Relaxed structures from a DFT study of AlCpI2 adsorbed on Al-terminated Al3Ti(110)

They can include metastable forms and reference structures, such as a clean host or a free molecule. Learned potentials proposed many of the starting structures, and made any amorphous part.

A slab (Al67C5H5I2Ti18), relaxed in rev-vdW-DF2 with the first 48 atoms held:
97
Lattice="10.842 0 0 -2.7105 12.9145 0 0 0 27.5" pbc="T T F"
Al 1.355 2.152 6
Al 4.066 2.152 6
Al 6.776 2.152 6
Al 9.487 2.152 6
Al -1.355 6.457 6
Al 1.355 6.457 6
Al 4.066 6.457 6
Al 6.776 6.457 6
Al -1.355 10.762 6
Al 1.355 10.762 6
Al 4.066 10.762 6
Al 6.776 10.762 6
Al 0 0 7.355
Ti 2.711 0 7.355
Al 5.421 0 7.355
Ti 8.132 0 7.355
Ti 0 4.305 7.355
Al 2.71 4.305 7.355
Ti 5.421 4.305 7.355
Al 8.132 4.305 7.355
Al 0 8.61 7.355
Ti 2.711 8.61 7.355
Al 5.421 8.61 7.355
Ti 8.131 8.61 7.355
Al 1.355 2.152 8.71
Al 4.066 2.152 8.71
Al 6.776 2.152 8.71
Al 9.487 2.152 8.71
Al -1.355 6.457 8.71
Al 1.355 6.457 8.71
Al 4.066 6.457 8.71
Al 6.776 6.457 8.71
Al -1.355 10.762 8.71
Al 1.355 10.762 8.71
Al 4.066 10.762 8.71
Al 6.776 10.762 8.71
Ti 0 0 10.066
Al 2.711 0 10.066
Ti 5.421 0 10.066
Al 8.132 0 10.066
Al 0 4.305 10.066
Ti 2.71 4.305 10.066
Al 5.421 4.305 10.066
Ti 8.132 4.305 10.066
Ti 0 8.61 10.066
Al 2.711 8.61 10.066
Ti 5.421 8.61 10.066
Al 8.131 8.61 10.066
Al 1.358 2.152 11.408
Al 4.062 2.152 11.412
Al 6.774 2.151 11.404
Al 9.487 2.152 11.4
Al 4.064 6.449 11.405
Al -1.356 6.457 11.408
Al 1.355 6.453 11.405
Al 6.777 6.453 11.41
Al -1.354 10.774 11.397
Al 1.353 10.774 11.397
Al 4.066 10.769 11.375
Al 6.776 10.77 11.377
Ti -0.01 4.3 12.771
Ti 5.427 4.295 12.772
Ti 2.718 8.604 12.755
Ti 8.121 8.61 12.758
Ti 5.421 12.911 12.767
Ti 2.709 0.013 12.864
Al 2.709 4.277 12.927
Al 8.13 4.311 12.957
Al -0.002 8.615 12.985
Al 5.421 8.575 12.971
Al 2.719 12.893 12.951
Al 8.12 12.89 12.95
Al 9.469 2.151 14.044
Al 4.093 10.753 14.027
Al 6.746 10.753 14.029
Al 1.317 2.171 14.107
Al 4.102 2.169 14.109
Al 6.789 2.151 14.05
Al 6.777 6.449 14.067
Al 1.358 6.458 14.055
Al 4.057 6.452 14.055
Al 9.485 6.455 14.063
Al -1.396 10.705 14.099
Al 1.398 10.705 14.1
Al -0.001 12.774 15.501
H 1.319 3.95 16.215
H 4.018 3.972 16.228
C 1.955 3.104 16.47
C 3.393 3.117 16.482
I -2.016 11.016 16.796
I 2.019 11.042 16.798
C 1.524 1.872 16.971
C 3.84 1.895 16.99
H 0.493 1.561 17.131
H 4.875 1.605 17.166
C 2.687 1.071 17.269
H 2.691 0.252 17.989

A slab (Al67C5H5I2Ti18), relaxed in rev-vdW-DF2 with the first 48 atoms held:
97
Lattice="10.842 0 0 -2.7105 12.9145 0 0 0 27.5" pbc="T T F"
Al 1.355 2.152 6
Al 4.066 2.152 6
Al 6.776 2.152 6
Al 9.487 2.152 6
Al -1.355 6.457 6
Al 1.355 6.457 6
Al 4.066 6.457 6
Al 6.776 6.457 6
Al -1.355 10.762 6
Al 1.355 10.762 6
Al 4.066 10.762 6
Al 6.776 10.762 6
Al 0 0 7.355
Ti 2.711 0 7.355
Al 5.421 0 7.355
Ti 8.132 0 7.355
Ti 0 4.305 7.355
Al 2.71 4.305 7.355
Ti 5.421 4.305 7.355
Al 8.132 4.305 7.355
Al 0 8.61 7.355
Ti 2.711 8.61 7.355
Al 5.421 8.61 7.355
Ti 8.131 8.61 7.355
Al 1.355 2.152 8.71
Al 4.066 2.152 8.71
Al 6.776 2.152 8.71
Al 9.487 2.152 8.71
Al -1.355 6.457 8.71
Al 1.355 6.457 8.71
Al 4.066 6.457 8.71
Al 6.776 6.457 8.71
Al -1.355 10.762 8.71
Al 1.355 10.762 8.71
Al 4.066 10.762 8.71
Al 6.776 10.762 8.71
Ti 0 0 10.066
Al 2.711 0 10.066
Ti 5.421 0 10.066
Al 8.132 0 10.066
Al 0 4.305 10.066
Ti 2.71 4.305 10.066
Al 5.421 4.305 10.066
Ti 8.132 4.305 10.066
Ti 0 8.61 10.066
Al 2.711 8.61 10.066
Ti 5.421 8.61 10.066
Al 8.131 8.61 10.066
Al 1.35 2.152 11.408
Al 4.06 2.152 11.383
Al 6.779 2.154 11.402
Al 9.485 2.15 11.396
Al 1.355 6.458 11.408
Al 4.063 6.459 11.407
Al 6.78 6.456 11.413
Al 9.485 6.453 11.41
Al -1.35 10.765 11.362
Al 1.36 10.771 11.393
Al 4.065 10.776 11.379
Al 6.772 10.762 11.414
Ti 2.704 0.002 12.759
Ti 8.143 -0.001 12.845
Ti -0.003 4.303 12.781
Ti 5.405 4.3 12.769
Ti 2.712 8.605 12.753
Ti 8.144 8.604 12.76
Al 5.408 0.005 12.921
Al -2.694 12.89 12.945
Al 2.7 4.316 12.963
Al 8.122 4.293 12.965
Al 0.013 8.588 12.979
Al 5.428 8.608 12.995
Al 4.026 2.151 14.022
Al 9.531 2.181 14.024
Al -1.333 10.764 13.975
Al 1.358 2.145 14.058
Al 6.724 2.219 14.121
Al 1.36 6.455 14.068
Al 4.067 6.452 14.064
Al 6.777 6.452 14.072
Al 9.477 6.456 14.065
Al 6.828 10.691 14.143
Al 1.317 10.778 14.093
Al 4.07 10.754 14.053
Al 8.163 0.057 15.446
H 8.534 9.786 16.484
I 2.626 10.747 16.558
C 7.926 10.668 16.687
H 5.877 9.794 16.784
C 6.528 10.667 16.805
I 6.885 2.116 16.904
H -1.38 12.285 16.945
C -2.424 11.977 16.983
C 6.116 12.005 17.192
C 7.34 12.781 17.322
H 10.097 0.908 17.637
H 5.237 12.173 17.82

A slab (Al67C5H5I2Ti18), relaxed in rev-vdW-DF2 with the first 48 atoms held:
97
Lattice="10.842 0 0 -2.7105 12.9145 0 0 0 27.5" pbc="T T F"
Al 1.355 2.152 6
Al 4.066 2.152 6
Al 6.776 2.152 6
Al 9.487 2.152 6
Al -1.355 6.457 6
Al 1.355 6.457 6
Al 4.066 6.457 6
Al 6.776 6.457 6
Al -1.355 10.762 6
Al 1.355 10.762 6
Al 4.066 10.762 6
Al 6.776 10.762 6
Al 0 0 7.355
Ti 2.711 0 7.355
Al 5.421 0 7.355
Ti 8.132 0 7.355
Ti 0 4.305 7.355
Al 2.71 4.305 7.355
Ti 5.421 4.305 7.355
Al 8.132 4.305 7.355
Al 0 8.61 7.355
Ti 2.711 8.61 7.355
Al 5.421 8.61 7.355
Ti 8.131 8.61 7.355
Al 1.355 2.152 8.71
Al 4.066 2.152 8.71
Al 6.776 2.152 8.71
Al 9.487 2.152 8.71
Al -1.355 6.457 8.71
Al 1.355 6.457 8.71
Al 4.066 6.457 8.71
Al 6.776 6.457 8.71
Al -1.355 10.762 8.71
Al 1.355 10.762 8.71
Al 4.066 10.762 8.71
Al 6.776 10.762 8.71
Ti 0 0 10.066
Al 2.711 0 10.066
Ti 5.421 0 10.066
Al 8.132 0 10.066
Al 0 4.305 10.066
Ti 2.71 4.305 10.066
Al 5.421 4.305 10.066
Ti 8.132 4.305 10.066
Ti 0 8.61 10.066
Al 2.711 8.61 10.066
Ti 5.421 8.61 10.066
Al 8.131 8.61 10.066
Al 1.356 2.155 11.408
Al 4.065 2.154 11.399
Al 6.777 2.151 11.402
Al 9.488 2.152 11.397
Al 1.354 6.458 11.41
Al 4.065 6.458 11.412
Al 6.775 6.456 11.413
Al 9.485 6.456 11.409
Al -1.354 10.761 11.408
Al 1.354 10.761 11.4
Al 4.067 10.762 11.403
Al 6.777 10.762 11.396
Ti 2.71 0 12.781
Ti -0.001 4.308 12.782
Ti 5.419 4.297 12.784
Ti 2.708 8.619 12.783
Ti 8.13 8.606 12.782
Ti 5.429 12.913 12.777
Al 0.006 0.001 12.937
Al 5.426 0.001 12.981
Al 2.708 4.314 12.96
Al 8.127 4.299 12.978
Al -0.002 8.605 12.956
Al 5.417 8.617 12.979
Al 9.494 2.144 14.029
Al 4.055 2.16 14.043
Al 1.347 10.756 14.046
Al 6.784 10.771 14.03
Al 6.781 2.139 14.091
Al 1.353 2.156 14.056
Al 1.358 6.463 14.065
Al 4.066 6.459 14.067
Al 6.771 6.452 14.068
Al 9.484 6.46 14.064
Al -1.356 10.76 14.057
Al 4.07 10.772 14.095
H 8.127 12.891 16.108
C 7.716 12.913 17.117
I 6.582 1.862 17.249
I 4.075 10.737 17.281
H 10.133 2.192 17.486
Al 5.555 12.838 17.517
H 7.599 10.739 17.657
C 10.082 1.171 17.859
C 7.467 11.778 17.95
C 9.59 0.76 19.125
C 6.935 12.247 19.181
H 9.198 1.414 19.9
H 6.599 11.627 20.008
